Relaxed structures from a DFT study of As on Si's site at the 90° Shockley partial in Si (Fd-3m)

They can include metastable forms and reference structures, such as a clean host or a free molecule. Learned potentials proposed many of the starting structures, and made any amorphous part.

The defect in the dipole's cell (AsSi575, net moment 0.9 μB), relaxed in r2SCAN:
576
Lattice="18.8602 -18.9094 0.0129 21.0645 18.9094 -0.0214 0 0 15.3992" pbc="T T T"
Si 19.64 -16.15 0.018
Si 21.829 -15.349 0.019
Si 15.069 -12.997 0.015
Si 21.736 -12.992 0.014
Si 17.29 -12.204 0.017
Si 23.921 -12.163 0.013
Si 10.55 -9.862 0.017
Si 17.257 -9.839 0.013
Si 23.893 -9.822 0.009
Si 19.482 -9.055 0.012
Si 19.511 -6.696 0.011
Si 26.117 -6.703 0.006
Si 8.262 -5.881 0.01
Si 15.067 -5.898 0.005
Si 21.737 -5.904 0.01
Si 28.328 -5.936 0.031
Si 28.388 -3.592 0.042
Si 15.169 -3.533 0.005
Si 21.846 -3.547 0.005
Si 3.679 -2.757 0.02
Si 17.44 -2.758 0.005
Si 24.08 -2.748 0.002
Si 17.745 -0.41 0.013
Si 1.081 0.396 0.029
Si 19.981 0.398 -0.006
Si 20.271 2.746 0.006
Si 34.014 2.708 0.014
Si 7.343 2.791 0.002
Si 13.753 2.892 0.017
Si 29.334 3.436 0.046
Si 22.518 3.546 0.005
Si 36.224 3.549 0.004
Si 15.963 3.6 0.007
Si 29.365 5.834 0.022
Si 16.023 5.936 0.01
Si 22.626 5.904 0.004
Si 31.61 6.647 -0.001
Si 18.234 6.707 0.003
Si 24.868 6.681 0.007
Si 24.898 9.048 0.003
Si 11.644 9.062 -0.008
Si 18.253 9.054 0.005
Si 13.851 9.821 0.025
Si 20.46 9.848 -0.001
Si 27.132 9.832 0.014
Si 20.423 12.204 -0.003
Si 27.106 12.207 0.001
Si 16.021 12.94 -0.011
Si 22.632 12.995 -0.005
Si 22.535 15.354 -0.007
Si 18.097 16.134 -0.014
Si 3.348 -0.398 0.081
Si 7.633 0.428 0.072
Si 13.828 12.154 0.063
Si 30.595 -2.848 0.165
Si 13.356 0.609 0.263
Si 31.133 -0.604 0.666
Si 11.142 0.615 1.254
Si 33.338 -0.604 1.663
Si 11.723 -3.425 1.806
Si 10.584 2.867 1.759
Si 16.322 -16.147 1.942
Si 18.524 -15.346 1.944
Si 18.42 -12.99 1.939
Si 25.024 -12.961 1.923
Si 13.896 -12.254 1.938
Si 20.628 -12.199 1.937
Si 13.891 -9.862 1.93
Si 20.592 -9.844 1.933
Si 27.184 -9.822 1.908
Si 16.129 -9.063 1.939
Si 29.402 -9.098 1.927
Si 9.432 -9.039 1.943
Si 22.8 -9.044 1.935
Si 29.399 -6.778 1.938
Si 16.163 -6.688 1.941
Si 22.824 -6.694 1.933
Si 9.437 -6.635 1.93
Si 18.408 -5.909 1.937
Si 25.038 -5.909 1.929
Si 11.687 -5.824 1.869
Si 25.129 -3.558 1.928
Si 4.834 -3.533 1.949
Si 18.518 -3.547 1.938
Si 33.744 -2.895 1.929
Si 20.766 -2.751 1.929
Si 14.059 -2.702 1.909
Si 21.049 -0.401 1.912
Si 27.608 -0.423 1.888
Si 23.316 0.394 1.864
Si 37.708 0.402 1.914
Si 23.629 2.741 1.918
Si 4.076 2.76 1.934
Si 16.978 2.752 1.937
Si 32.732 3.389 1.931
Si 19.204 3.544 1.933
Si 25.919 3.493 1.915
Si 6.228 3.607 1.905
Si 12.719 3.728 1.921
Si 32.721 5.804 1.921
Si 19.306 5.899 1.929
Si 25.995 5.869 1.92
Si 12.739 6.036 1.93
Si 14.955 6.735 1.935
Si 21.529 6.697 1.928
Si 8.342 6.765 1.862
Si 28.27 9.031 1.938
Si 14.957 9.063 1.946
Si 21.56 9.057 1.927
Si 17.156 9.846 1.929
Si 23.785 9.846 1.926
Si 17.118 12.189 1.928
Si 23.757 12.211 1.924
Si 19.309 12.988 1.922
Si 25.981 13.01 1.927
Si 19.206 15.338 1.913
Si 21.392 16.143 1.915
Si 21.079 18.501 1.926
Si 31.591 -6.012 2.022
Si 27.342 -2.778 1.959
Si 7.058 -2.705 1.957
Si 14.538 -0.375 2.009
Si 4.48 0.414 2.001
Si 16.755 0.398 1.961
Si 30.384 2.651 2.032
Si 28.253 6.633 1.96
Si 31.572 -3.688 2.095
Si 6.793 -0.339 2.107
Si 29.803 0.346 2.323
Si 11.241 -0.342 3.463
Si 34.251 0.339 3.678
Si 9.472 3.682 3.694
Si 26.084 -9.071 3.839
Si 12.776 -9.03 3.847
Si 12.792 -6.632 3.824
Si 24.064 -2.755 3.847
Si 10.662 -2.648 3.753
Si 24.291 -0.403 3.824
Si 36.563 -0.417 3.784
Si 1.102 0.404 3.846
Si 26.506 0.377 3.778
Si 33.984 2.705 3.828
Si 13.694 2.782 3.828
Si 22.532 3.541 3.845
Si 36.209 3.532 3.836
Si 22.637 5.904 3.847
Si 9.452 6.006 3.764
Si 24.882 6.683 3.844
Si 24.916 9.06 3.846
Si 20.414 12.194 3.848
Si 27.149 12.254 3.847
Si 22.621 12.985 3.846
Si 22.515 15.342 3.841
Si 18.105 16.145 3.838
Si 19.646 -16.147 3.869
Si 21.833 -15.343 3.87
Si 15.062 -13.011 3.858
Si 21.732 -12.993 3.862
Si 17.286 -12.215 3.861
Si 23.925 -12.196 3.858
Si 10.549 -9.868 3.863
Si 17.258 -9.851 3.859
Si 23.885 -9.853 3.855
Si 19.482 -9.063 3.858
Si 19.514 -6.704 3.857
Si 26.085 -6.743 3.85
Si 28.299 -6.039 3.855
Si 15.052 -5.871 3.864
Si 21.736 -5.905 3.855
Si 8.324 -5.802 3.864
Si 28.325 -3.732 3.861
Si 21.841 -3.552 3.851
Si 34.814 -3.612 3.88
Si 15.13 -3.496 3.869
Si 8.313 -3.387 3.854
Si 3.653 -2.766 3.864
Si 17.422 -2.745 3.866
Si 3.334 -0.406 3.87
Si 17.731 -0.398 3.922
Si 13.438 0.424 3.9
Si 19.999 0.395 3.872
Si 20.283 2.745 3.855
Si 26.99 2.702 3.876
Si 7.298 2.892 3.857
Si 15.912 3.551 3.857
Si 29.359 5.827 3.915
Si 16 5.903 3.859
Si 31.608 6.638 3.854
Si 18.215 6.686 3.853
Si 11.645 6.771 3.852
Si 18.241 9.037 3.851
Si 11.639 9.091 3.859
Si 13.857 9.814 3.878
Si 20.449 9.838 3.852
Si 27.153 9.862 3.855
Si 13.841 12.136 3.91
Si 16.019 12.955 3.862
Si 30.457 -2.867 4.025
Si 29.323 3.429 3.979
Si 7.707 0.602 4.123
Si 29.904 -0.615 4.53
Si 9.912 0.607 5.123
Si 27.691 -0.609 5.522
Si 10.451 2.851 5.627
Si 11.713 -3.434 5.738
Si 33.412 -0.429 5.713
Si 37.695 0.395 5.704
Si 8.357 6.746 5.714
Si 21.101 18.509 5.743
Si 16.298 -16.155 5.786
Si 18.506 -15.358 5.792
Si 18.41 -12.999 5.79
Si 25.022 -12.946 5.796
Si 13.938 -12.207 5.783
Si 20.619 -12.21 5.788
Si 20.582 -9.854 5.786
Si 13.912 -9.832 5.77
Si 27.192 -9.831 5.758
Si 16.146 -9.05 5.781
Si 22.789 -9.061 5.779
Si 29.397 -9.068 5.793
Si 9.431 -9.045 5.789
Si 16.176 -6.684 5.778
Si 22.807 -6.715 5.781
Si 29.395 -6.746 5.798
Si 9.436 -6.644 5.786
Si 31.599 -6.002 5.843
Si 18.419 -5.909 5.781
Si 25.016 -5.942 5.772
Si 11.682 -5.831 5.763
Si 4.818 -3.55 5.78
Si 18.529 -3.551 5.78
Si 25.078 -3.608 5.776
Si 27.284 -2.889 5.762
Si 20.776 -2.752 5.779
Si 33.7 -2.792 5.783
Si 7.028 -2.708 5.77
Si 14.021 -2.697 5.818
Si 21.067 -0.405 5.791
Si 4.319 0.407 5.822
Si 16.597 0.405 5.845
Si 23.3 0.406 5.771
Si 16.966 2.746 5.784
Si 4.08 2.772 5.783
Si 23.608 2.753 5.78
Si 19.2 3.537 5.776
Si 25.878 3.529 5.781
Si 32.856 3.51 5.786
Si 6.238 3.629 5.8
Si 12.665 3.582 5.755
Si 12.707 5.928 5.763
Si 19.304 5.896 5.776
Si 25.979 5.894 5.781
Si 32.782 5.883 5.775
Si 14.921 6.692 5.785
Si 21.531 6.688 5.773
Si 28.232 6.668 5.81
Si 14.94 9.032 5.799
Si 21.56 9.049 5.773
Si 28.262 9.053 5.787
Si 17.147 9.814 5.777
Si 23.785 9.835 5.772
Si 17.121 12.156 5.772
Si 23.753 12.2 5.768
Si 19.305 12.987 5.771
Si 25.974 12.995 5.77
Si 19.21 15.344 5.767
Si 21.399 16.146 5.767
Si 31.576 -3.68 5.894
Si 6.529 -0.373 5.883
Si 14.274 -0.336 5.946
Si 30.633 2.683 5.887
Si 31.228 0.376 6.17
Si 9.818 -0.372 7.31
Si 26.769 0.332 7.537
Si 10.412 -2.681 7.596
Si 24.449 -0.408 7.64
Si 34.516 0.373 7.6
Si 9.469 3.674 7.587
Si 9.444 5.997 7.641
Si 19.64 -16.15 7.718
Si 21.829 -15.349 7.719
Si 15.069 -12.996 7.714
Si 21.736 -12.992 7.713
Si 17.29 -12.204 7.716
Si 23.921 -12.163 7.712
Si 10.55 -9.862 7.716
Si 17.257 -9.839 7.712
Si 23.893 -9.822 7.707
Si 12.784 -9.051 7.697
Si 19.482 -9.055 7.711
Si 26.101 -9.042 7.683
Si 12.814 -6.667 7.675
Si 19.511 -6.696 7.711
Si 26.117 -6.703 7.695
Si 8.262 -5.881 7.709
Si 15.067 -5.897 7.705
Si 21.737 -5.904 7.706
Si 28.328 -5.936 7.715
Si 28.388 -3.593 7.713
Si 34.799 -3.634 7.685
Si 8.188 -3.508 7.698
Si 15.169 -3.533 7.704
Si 21.843 -3.547 7.71
Si 3.679 -2.757 7.72
Si 17.44 -2.758 7.704
Si 24.076 -2.747 7.695
Si 17.745 -0.41 7.713
Si 36.724 -0.411 7.663
Si 1.081 0.396 7.729
Si 19.981 0.398 7.694
Si 20.271 2.746 7.706
Si 27.03 2.695 7.669
Si 34.014 2.708 7.713
Si 7.343 2.791 7.701
Si 13.753 2.892 7.716
Si 29.333 3.437 7.745
Si 22.518 3.546 7.705
Si 36.224 3.549 7.704
Si 15.963 3.6 7.707
Si 29.365 5.834 7.722
Si 16.023 5.936 7.709
Si 22.626 5.904 7.703
Si 31.61 6.647 7.699
Si 11.648 6.739 7.684
Si 18.234 6.707 7.703
Si 24.868 6.681 7.706
Si 24.898 9.048 7.703
Si 11.643 9.063 7.69
Si 18.253 9.054 7.704
Si 13.851 9.821 7.725
Si 20.46 9.848 7.698
Si 27.132 9.832 7.714
Si 20.423 12.204 7.696
Si 27.106 12.207 7.701
Si 16.021 12.94 7.689
Si 22.632 12.995 7.695
Si 22.535 15.354 7.692
Si 18.098 16.134 7.691
Si 3.348 -0.398 7.78
Si 7.633 0.428 7.771
Si 13.828 12.154 7.753
Si 30.595 -2.846 7.851
Si 13.356 0.609 7.962
Si 31.135 -0.603 8.356
Si 11.142 0.615 8.954
Si 33.337 -0.6 9.36
Si 11.722 -3.425 9.505
Si 10.584 2.866 9.459
Si 16.323 -16.146 9.641
Si 18.524 -15.346 9.644
Si 18.42 -12.99 9.638
Si 25.024 -12.96 9.622
Si 13.896 -12.253 9.638
Si 20.628 -12.2 9.636
Si 13.891 -9.862 9.63
Si 20.591 -9.845 9.633
Si 27.183 -9.822 9.604
Si 16.129 -9.064 9.639
Si 29.401 -9.1 9.63
Si 9.432 -9.038 9.643
Si 22.799 -9.046 9.633
Si 29.405 -6.774 9.618
Si 16.163 -6.689 9.641
Si 22.819 -6.696 9.632
Si 9.437 -6.635 9.63
Si 18.407 -5.909 9.637
Si 25.036 -5.916 9.618
Si 11.687 -5.823 9.569
Si 25.11 -3.566 9.631
Si 4.834 -3.533 9.649
Si 18.514 -3.547 9.64
Si 33.742 -2.891 9.632
Si 20.761 -2.75 9.629
Si 27.313 -2.76 9.599
Si 14.058 -2.703 9.608
Si 21.048 -0.401 9.613
Si 27.611 -0.407 9.594
Si 23.313 0.396 9.561
Si 37.708 0.403 9.614
Si 23.628 2.743 9.618
Si 4.077 2.761 9.633
Si 16.978 2.752 9.637
Si 32.734 3.391 9.63
Si 19.204 3.544 9.633
Si 25.917 3.497 9.614
Si 6.229 3.607 9.605
Si 12.719 3.727 9.621
Si 32.721 5.805 9.62
Si 19.306 5.899 9.629
Si 25.995 5.872 9.621
Si 12.74 6.035 9.63
Si 14.956 6.734 9.634
Si 21.529 6.697 9.628
Si 8.343 6.764 9.562
Si 28.27 9.032 9.638
Si 14.958 9.062 9.645
Si 21.561 9.057 9.626
Si 17.157 9.845 9.629
Si 23.785 9.847 9.625
Si 17.119 12.188 9.626
Si 23.758 12.212 9.623
Si 19.311 12.988 9.622
Si 25.981 13.01 9.626
Si 19.209 15.338 9.614
Si 21.395 16.143 9.615
Si 21.08 18.502 9.626
Si 31.598 -6.018 9.721
Si 7.059 -2.705 9.656
Si 14.538 -0.376 9.708
Si 4.48 0.414 9.7
Si 16.755 0.398 9.661
Si 30.387 2.657 9.731
Si 28.253 6.634 9.66
Si 31.567 -3.695 9.777
Si 6.794 -0.339 9.806
Si 29.811 0.35 10.017
Si 11.241 -0.343 11.162
Si 34.251 0.34 11.377
Si 9.473 3.681 11.394
Si 26.089 -9.075 11.539
Si 12.775 -9.03 11.546
Si 26.067 -6.742 11.55
Si 12.792 -6.632 11.524
Si 24.054 -2.751 11.547
Si 10.662 -2.648 11.453
Si 24.285 -0.4 11.523
Si 36.564 -0.417 11.483
Si 1.103 0.405 11.546
Si 26.496 0.385 11.477
Si 33.985 2.706 11.528
Si 13.694 2.78 11.527
Si 22.531 3.542 11.544
Si 36.21 3.532 11.536
Si 22.637 5.905 11.547
Si 9.452 6.006 11.464
Si 24.881 6.686 11.543
Si 24.915 9.062 11.545
Si 20.415 12.193 11.547
Si 27.149 12.254 11.546
Si 22.622 12.985 11.546
Si 22.518 15.342 11.54
Si 18.106 16.146 11.537
Si 19.647 -16.146 11.569
Si 21.834 -15.342 11.57
Si 15.062 -13.011 11.558
Si 21.733 -12.991 11.562
Si 17.285 -12.216 11.561
Si 23.927 -12.194 11.557
Si 10.549 -9.868 11.563
Si 17.257 -9.851 11.559
Si 23.885 -9.85 11.555
Si 19.481 -9.064 11.558
Si 19.511 -6.705 11.556
Si 28.301 -6.101 11.558
Si 15.052 -5.872 11.563
Si 21.734 -5.907 11.555
Si 8.324 -5.802 11.564
As 28.312 -3.734 11.559
Si 21.834 -3.554 11.551
Si 34.814 -3.613 11.578
Si 15.128 -3.496 11.569
Si 8.313 -3.387 11.554
Si 3.655 -2.766 11.564
Si 17.419 -2.745 11.566
Si 3.335 -0.405 11.57
Si 17.73 -0.398 11.621
Si 13.439 0.423 11.6
Si 19.998 0.396 11.572
Si 20.283 2.746 11.554
Si 26.991 2.709 11.576
Si 7.298 2.892 11.556
Si 15.912 3.55 11.557
Si 29.36 5.829 11.615
Si 16.001 5.902 11.559
Si 31.609 6.639 11.554
Si 18.216 6.685 11.552
Si 11.645 6.768 11.551
Si 18.242 9.036 11.55
Si 11.641 9.089 11.558
Si 13.86 9.81 11.578
Si 20.45 9.837 11.551
Si 27.153 9.862 11.555
Si 13.846 12.132 11.609
Si 16.022 12.954 11.561
Si 30.496 -2.844 11.727
Si 29.324 3.431 11.678
Si 7.707 0.602 11.823
Si 29.9 -0.6 12.228
Si 9.912 0.606 12.823
Si 27.689 -0.591 13.218
Si 10.451 2.85 13.327
Si 11.713 -3.434 13.438
Si 33.413 -0.428 13.412
Si 37.695 0.395 13.404
Si 8.357 6.744 13.414
Si 21.101 18.51 13.442
Si 16.298 -16.155 13.486
Si 18.507 -15.357 13.492
Si 18.41 -12.999 13.489
Si 25.022 -12.945 13.496
Si 13.938 -12.208 13.483
Si 20.62 -12.209 13.488
Si 20.581 -9.854 13.486
Si 13.911 -9.833 13.47
Si 27.19 -9.831 13.462
Si 16.145 -9.051 13.481
Si 22.79 -9.062 13.48
Si 29.396 -9.072 13.491
Si 9.431 -9.044 13.489
Si 16.175 -6.685 13.478
Si 22.803 -6.716 13.482
Si 29.403 -6.745 13.52
Si 9.436 -6.644 13.485
Si 31.607 -6.008 13.543
Si 18.417 -5.909 13.481
Si 25.016 -5.948 13.483
Si 11.682 -5.831 13.463
Si 4.819 -3.55 13.48
Si 18.527 -3.552 13.479
Si 25.066 -3.614 13.469
Si 27.264 -2.862 13.513
Si 20.772 -2.751 13.479
Si 33.697 -2.791 13.477
Si 7.029 -2.708 13.47
Si 14.02 -2.697 13.518
Si 21.065 -0.404 13.49
Si 4.32 0.408 13.521
Si 16.596 0.405 13.545
Si 23.298 0.408 13.473
Si 16.966 2.746 13.484
Si 4.08 2.772 13.483
Si 23.608 2.755 13.479
Si 19.2 3.537 13.476
Si 25.877 3.534 13.479
Si 32.856 3.508 13.485
Si 6.238 3.629 13.5
Si 12.665 3.58 13.454
Si 12.708 5.926 13.462
Si 19.304 5.896 13.476
Si 25.979 5.898 13.479
Si 32.781 5.882 13.475
Si 14.922 6.691 13.484
Si 21.531 6.688 13.473
Si 28.232 6.67 13.509
Si 14.941 9.03 13.5
Si 21.561 9.049 13.473
Si 28.262 9.053 13.487
Si 17.148 9.813 13.476
Si 23.785 9.835 13.472
Si 17.122 12.155 13.473
Si 23.753 12.2 13.468
Si 19.306 12.987 13.471
Si 25.974 12.995 13.47
Si 19.212 15.344 13.465
Si 21.401 16.146 13.466
Si 31.571 -3.687 13.61
Si 6.529 -0.373 13.583
Si 14.274 -0.336 13.646
Si 30.632 2.681 13.586
Si 31.23 0.372 13.878
Si 9.818 -0.372 15.009
Si 26.766 0.337 15.246
Si 10.412 -2.681 15.296
Si 24.447 -0.409 15.338
Si 34.515 0.373 15.302
Si 9.469 3.674 15.287
Si 9.444 5.997 15.341
Si 12.784 -9.052 15.397
Si 26.101 -9.042 15.387
Si 12.814 -6.667 15.374
Si 34.798 -3.635 15.382
Si 8.188 -3.508 15.398
Si 36.723 -0.411 15.362
Si 27.029 2.699 15.364
Si 11.648 6.738 15.381
